Relaxed structures: P63/mmc MoS2(0001) on P-4m2 AlInP2(112) [zincblende (110)]

10 cells of MoS2(0001) on 2 of AlInP2(112), with [1-100] along [1-10]; the film is strained by +2.9% and +1.1% in the plane and −0.5% along its normal. The learned potential PET-MAD placed the film on the substrate, for up to three pairs of terminations. DFT then relaxed up to 6 Å on each side of the interface, with the rest of the substrate held and the rest of the film rigid, and the same atoms of each slab alone.

The interface (18 Al, 18 In, 40 Mo, 36 P and 80 S atoms), relaxed in r2SCAN+rVV10:
192
Lattice="5.6563 0 0 0 16.0433 0 0 0 56" pbc="T T F"
P 4.181 5.844 7.536
P 4.181 13.866 7.536
P 3.98 2.04 7.698
P 3.98 10.062 7.698
In 5.264 7.989 8.215
In 5.264 16.011 8.215
Al 5.234 3.911 8.261
Al 5.234 11.933 8.261
P 1.394 3.85 9.737
In 2.826 5.938 9.711
P 1.394 11.872 9.737
In 2.826 13.959 9.711
Al 2.815 1.945 9.759
Al 2.815 9.967 9.759
P 1.422 0.022 9.93
P 1.422 8.043 9.93
P 4.225 1.855 11.712
P 4.225 9.877 11.712
Al 5.641 7.956 11.846
Al 5.641 15.978 11.846
In 5.631 3.963 11.855
P 4.2 6.053 11.882
In 5.631 11.985 11.855
P 4.2 14.075 11.882
P 1.414 7.875 13.737
P 1.414 15.897 13.737
In 2.828 1.949 13.826
Al 2.828 5.96 13.826
In 2.828 9.971 13.826
Al 2.828 13.982 13.826
P 1.414 4.045 13.916
P 1.414 12.067 13.916
P 4.242 5.881 15.742
P 4.242 13.903 15.742
Al 0 3.966 15.832
In 0 7.977 15.832
Al 0 11.988 15.832
In 0 15.998 15.832
P 4.242 2.051 15.922
P 4.242 10.073 15.922
P 1.414 3.887 17.747
P 1.414 11.908 17.747
Al 2.828 1.972 17.837
In 2.828 5.983 17.837
Al 2.828 9.993 17.837
In 2.828 14.004 17.837
P 1.414 0.057 17.927
P 1.414 8.079 17.927
P 4.209 1.876 19.773
In 5.638 3.966 19.818
Al 5.652 8 19.824
P 4.212 9.901 19.775
In 5.639 11.991 19.821
Al 5.65 16.019 19.832
P 4.24 6.079 19.935
P 4.234 14.1 19.939
P 1.433 7.907 21.74
P 1.409 15.923 21.766
In 2.836 1.968 21.934
P 1.431 4.08 21.913
Al 2.84 5.993 21.88
In 2.847 10.003 21.942
P 1.425 12.1 21.924
Al 2.831 14.02 21.886
Al 5.278 4.034 23.382
Al 5.277 12.04 23.404
In 5.311 7.956 23.504
In 5.298 15.977 23.561
P 3.993 5.885 23.937
P 3.984 13.886 23.938
P 4.199 2.113 24.072
P 4.2 10.108 24.102
S 5.625 0.074 27.001
S 2.772 1.676 27.024
S 5.633 3.294 27.007
S 2.787 4.88 27.013
S 5.644 6.501 27.008
S 2.8 8.101 27.002
S 5.65 9.703 27.021
S 2.792 11.317 27.011
S 5.635 12.904 27.005
S 2.775 14.525 27.022
Mo 4.662 1.685 28.532
Mo 4.674 4.894 28.535
Mo 1.859 6.494 28.55
Mo 4.684 8.101 28.539
Mo 4.678 11.306 28.539
Mo 4.664 14.512 28.533
Mo 1.843 0.078 28.567
Mo 1.848 3.284 28.562
Mo 1.863 9.706 28.555
Mo 1.851 12.914 28.559
S 5.604 0.077 30.072
S 2.798 1.682 30.094
S 5.611 3.287 30.075
S 2.803 4.892 30.086
S 5.628 6.495 30.074
S 2.81 8.098 30.082
S 5.629 9.704 30.08
S 2.805 11.31 30.088
S 5.616 12.913 30.076
S 2.799 14.516 30.092
S 1.823 0.079 33.183
S 4.651 1.683 33.183
S 1.823 3.287 33.183
S 4.651 4.892 33.183
S 1.823 6.496 33.183
S 4.651 8.1 33.183
S 1.823 9.705 33.183
S 4.651 11.309 33.183
S 1.823 12.913 33.183
S 4.651 14.518 33.183
Mo 5.598 0.079 34.723
Mo 2.77 1.683 34.723
Mo 5.598 3.288 34.723
Mo 2.77 4.892 34.723
Mo 5.598 6.496 34.723
Mo 2.77 8.101 34.723
Mo 5.598 9.705 34.723
Mo 2.77 11.309 34.723
Mo 5.598 12.914 34.723
Mo 2.77 14.518 34.723
S 1.822 0.078 36.263
S 4.65 1.683 36.263
S 1.822 3.287 36.263
S 4.65 4.891 36.263
S 1.822 6.496 36.263
S 4.65 8.1 36.263
S 1.822 9.704 36.263
S 4.65 11.309 36.263
S 1.822 12.913 36.263
S 4.65 14.517 36.263
S 5.598 0.081 39.353
S 2.77 1.686 39.353
S 5.598 3.29 39.353
S 2.77 4.894 39.353
S 5.598 6.499 39.353
S 2.77 8.103 39.353
S 5.598 9.707 39.353
S 2.77 11.312 39.353
S 5.598 12.916 39.353
S 2.77 14.52 39.353
Mo 1.823 0.08 40.893
Mo 4.652 1.685 40.893
Mo 1.823 3.289 40.893
Mo 4.652 4.893 40.893
Mo 1.823 6.497 40.893
Mo 4.652 8.102 40.893
Mo 1.823 9.706 40.893
Mo 4.652 11.31 40.893
Mo 1.823 12.915 40.893
Mo 4.652 14.519 40.893
S 5.599 0.08 42.434
S 2.771 1.684 42.434
S 5.599 3.288 42.434
S 2.771 4.893 42.434
S 5.599 6.497 42.434
S 2.771 8.101 42.434
S 5.599 9.706 42.434
S 2.771 11.31 42.434
S 5.599 12.914 42.434
S 2.771 14.518 42.434
S 1.826 0.081 45.478
S 4.654 1.685 45.478
S 1.826 3.289 45.478
S 4.654 4.894 45.478
S 1.826 6.498 45.478
S 4.654 8.102 45.478
S 1.826 9.707 45.478
S 4.654 11.311 45.478
S 1.826 12.915 45.478
S 4.654 14.52 45.478
Mo 5.601 0.08 47.018
Mo 2.772 1.684 47.018
Mo 5.601 3.288 47.018
Mo 2.772 4.893 47.018
Mo 5.601 6.497 47.018
Mo 2.772 8.101 47.018
Mo 5.601 9.706 47.018
Mo 2.772 11.31 47.018
Mo 5.601 12.914 47.018
Mo 2.772 14.518 47.018
S 1.826 0.08 48.557
S 4.654 1.684 48.557
S 1.826 3.288 48.557
S 4.654 4.893 48.557
S 1.826 6.497 48.557
S 4.654 8.101 48.557
S 1.826 9.706 48.557
S 4.654 11.31 48.557
S 1.826 12.914 48.557
S 4.654 14.519 48.557

The strained slab of P63/mmc MoS2(0001) alone (40 Mo and 80 S atoms), relaxed in r2SCAN+rVV10:
120
Lattice="5.6563 0 0 0 16.0433 0 0 0 34.56" pbc="T T F"
S 5.633 0.091 6.517
S 2.805 1.696 6.517
S 5.633 3.3 6.518
S 2.805 4.904 6.518
S 5.633 6.509 6.518
S 2.805 8.114 6.518
S 5.633 9.718 6.518
S 2.805 11.323 6.517
S 5.633 12.927 6.517
S 2.805 14.531 6.517
Mo 1.857 0.092 8.052
Mo 4.686 1.696 8.052
Mo 1.858 3.3 8.052
Mo 4.686 4.904 8.052
Mo 1.858 6.509 8.052
Mo 4.686 8.114 8.052
Mo 1.858 9.718 8.052
Mo 4.686 11.323 8.052
Mo 1.857 12.927 8.052
Mo 4.686 14.531 8.052
S 5.633 0.091 9.588
S 2.805 1.695 9.587
S 5.634 3.299 9.587
S 2.806 4.904 9.587
S 5.634 6.509 9.587
S 2.805 8.113 9.587
S 5.634 9.718 9.587
S 2.805 11.322 9.587
S 5.633 12.926 9.588
S 2.805 14.53 9.588
S 1.867 0.08 12.653
S 4.695 1.684 12.653
S 1.867 3.289 12.653
S 4.695 4.893 12.653
S 1.867 6.497 12.653
S 4.695 8.102 12.653
S 1.867 9.706 12.653
S 4.695 11.31 12.653
S 1.867 12.915 12.653
S 4.695 14.519 12.653
Mo 5.642 0.081 14.193
Mo 2.814 1.685 14.193
Mo 5.642 3.289 14.193
Mo 2.814 4.894 14.193
Mo 5.642 6.498 14.193
Mo 2.814 8.102 14.193
Mo 5.642 9.707 14.193
Mo 2.814 11.311 14.193
Mo 5.642 12.915 14.193
Mo 2.814 14.519 14.193
S 1.866 0.08 15.733
S 4.694 1.684 15.733
S 1.866 3.288 15.733
S 4.694 4.893 15.733
S 1.866 6.497 15.733
S 4.694 8.101 15.733
S 1.866 9.706 15.733
S 4.694 11.31 15.733
S 1.866 12.914 15.733
S 4.694 14.519 15.733
S 5.642 0.083 18.823
S 2.814 1.687 18.823
S 5.642 3.291 18.823
S 2.814 4.896 18.823
S 5.642 6.5 18.823
S 2.814 8.104 18.823
S 5.642 9.709 18.823
S 2.814 11.313 18.823
S 5.642 12.917 18.823
S 2.814 14.522 18.823
Mo 1.867 0.082 20.363
Mo 4.696 1.686 20.363
Mo 1.867 3.29 20.363
Mo 4.696 4.895 20.363
Mo 1.867 6.499 20.363
Mo 4.696 8.103 20.363
Mo 1.867 9.708 20.363
Mo 4.696 11.312 20.363
Mo 1.867 12.916 20.363
Mo 4.696 14.521 20.363
S 5.643 0.081 21.904
S 2.814 1.685 21.904
S 5.643 3.29 21.904
S 2.814 4.894 21.904
S 5.643 6.498 21.904
S 2.814 8.103 21.904
S 5.643 9.707 21.904
S 2.814 11.311 21.904
S 5.643 12.916 21.904
S 2.814 14.52 21.904
S 1.87 0.082 24.948
S 4.698 1.687 24.948
S 1.87 3.291 24.948
S 4.698 4.895 24.948
S 1.87 6.5 24.948
S 4.698 8.104 24.948
S 1.87 9.708 24.948
S 4.698 11.312 24.948
S 1.87 12.917 24.948
S 4.698 14.521 24.948
Mo 5.644 0.081 26.488
Mo 2.816 1.685 26.488
Mo 5.644 3.29 26.488
Mo 2.816 4.894 26.488
Mo 5.644 6.498 26.488
Mo 2.816 8.103 26.488
Mo 5.644 9.707 26.488
Mo 2.816 11.311 26.488
Mo 5.644 12.916 26.488
Mo 2.816 14.52 26.488
S 1.87 0.081 28.027
S 4.698 1.685 28.027
S 1.87 3.29 28.027
S 4.698 4.894 28.027
S 1.87 6.498 28.027
S 4.698 8.103 28.027
S 1.87 9.707 28.027
S 4.698 11.312 28.027
S 1.87 12.916 28.027
S 4.698 14.52 28.027
